Relaxed surfaces of TlTa12S8 (C2)

Miller indices refer to the conventional cell with roughly a = 21.2 Å, b = 5.6 Å, c = 7.4 Å, beta = 89.5°. A slab's termination, or an adsorbate's site, needn't be the most stable one. Unless it was free, the lattice is the bulk crystal's, which may come from another functional.

A (100) slab (16 S, 24 Ta and 2 Tl atoms), relaxed in r2SCAN:
42
Lattice="5.5897 0 0 0 14.7965 0 0 0 25.4673" pbc="T T F"
Tl 2.056 11.121 7.748
S 3.458 1.113 9.004
S 0.644 6.207 9.005
S 3.438 8.511 8.986
S 0.662 13.612 8.98
Ta 1.449 0.709 10.347
Ta 4.226 6.609 10.347
Ta 1.422 8.087 10.35
S 0.693 10.404 10.331
S 3.513 11.719 10.317
Ta 4.235 14.027 10.345
S 0.732 3.007 10.358
S 3.52 4.309 10.36
Ta 4.227 2.042 11.269
Ta 1.424 5.278 11.27
Ta 4.205 9.431 11.269
Ta 1.423 12.685 11.276
Ta 1.317 2.549 12.747
Ta 4.111 4.771 12.747
Ta 0.022 7.329 12.733
Ta 2.816 7.389 12.734
Ta 1.317 9.947 12.721
Ta 4.112 12.169 12.721
Ta 0.033 14.726 12.733
Ta 2.828 14.789 12.734
Ta 4.218 2.033 14.192
Ta 1.41 5.288 14.198
Ta 4.218 9.441 14.197
Ta 1.432 12.677 14.199
Ta 1.44 0.692 15.122
S 0.718 3 15.15
S 3.487 4.315 15.136
Ta 4.217 6.632 15.117
Ta 1.431 8.11 15.12
S 0.725 10.41 15.107
S 3.526 11.712 15.11
Ta 4.244 14.009 15.12
S 3.457 1.107 16.488
S 0.643 6.208 16.481
S 3.439 8.512 16.462
S 0.663 13.606 16.464
Tl 4.851 3.598 17.72

A (100) slab with Tl beyond the crystal's formula (8 S, 12 Ta and 2 Tl atoms), relaxed in r2SCAN:
22
Lattice="5.5897 0 0 0 7.3983 0 0 0 25.4673" pbc="T T F"
Tl 2.059 3.713 7.778
S 3.452 1.11 8.983
S 0.657 6.216 8.977
S 0.697 2.999 10.334
S 3.514 4.323 10.315
Ta 1.457 0.697 10.372
Ta 4.252 6.618 10.367
Ta 4.209 2.041 11.269
Ta 1.419 5.278 11.274
Ta 1.317 2.576 12.736
Ta 4.112 4.744 12.731
Ta 0.033 7.335 12.733
Ta 2.828 7.384 12.734
Ta 4.214 2.043 14.194
Ta 1.414 5.28 14.198
Ta 1.457 0.702 15.1
S 3.492 4.321 15.134
Ta 4.252 6.624 15.096
S 0.719 2.998 15.152
S 3.452 1.105 16.49
S 0.658 6.21 16.484
Tl 4.854 3.608 17.689

A (100) slab with S8Ta12 beyond the crystal's formula (16 S, 24 Ta and 1 Tl atoms), relaxed in r2SCAN:
41
Lattice="5.5897 0 0 0 7.3983 0 0 0 32.9457" pbc="T T F"
S 3.454 1.12 7.471
S 0.66 6.202 7.473
Ta 1.427 0.707 8.787
S 0.732 3.016 8.826
S 3.526 4.309 8.828
Ta 4.222 6.617 8.788
Ta 4.225 2.036 9.725
Ta 1.431 5.288 9.727
Ta 1.308 2.534 11.2
Ta 4.107 4.789 11.203
Ta 0.022 7.326 11.187
Ta 2.817 7.397 11.187
Ta 4.213 2.038 12.651
Ta 1.419 5.289 12.656
Ta 1.419 0.704 13.592
S 0.716 3.011 13.58
S 3.502 4.315 13.584
Ta 4.214 6.627 13.588
S 3.442 1.122 14.934
S 0.65 6.199 14.928
Tl 4.901 3.621 16.473
S 0.65 1.044 18.017
S 3.442 6.121 18.012
Ta 4.214 0.616 19.358
S 3.502 2.928 19.361
S 0.716 4.232 19.365
Ta 1.419 6.539 19.354
Ta 1.419 1.954 20.289
Ta 4.213 5.205 20.294
Ta 4.107 2.454 21.743
Ta 1.308 4.708 21.746
Ta 2.817 7.244 21.758
Ta 0.022 7.315 21.758
Ta 1.431 1.955 23.219
Ta 4.225 5.207 23.22
S 3.526 2.934 24.118
S 0.732 4.227 24.12
Ta 4.222 0.625 24.158
Ta 1.427 6.536 24.159
S 0.66 1.04 25.473
S 3.454 6.123 25.474
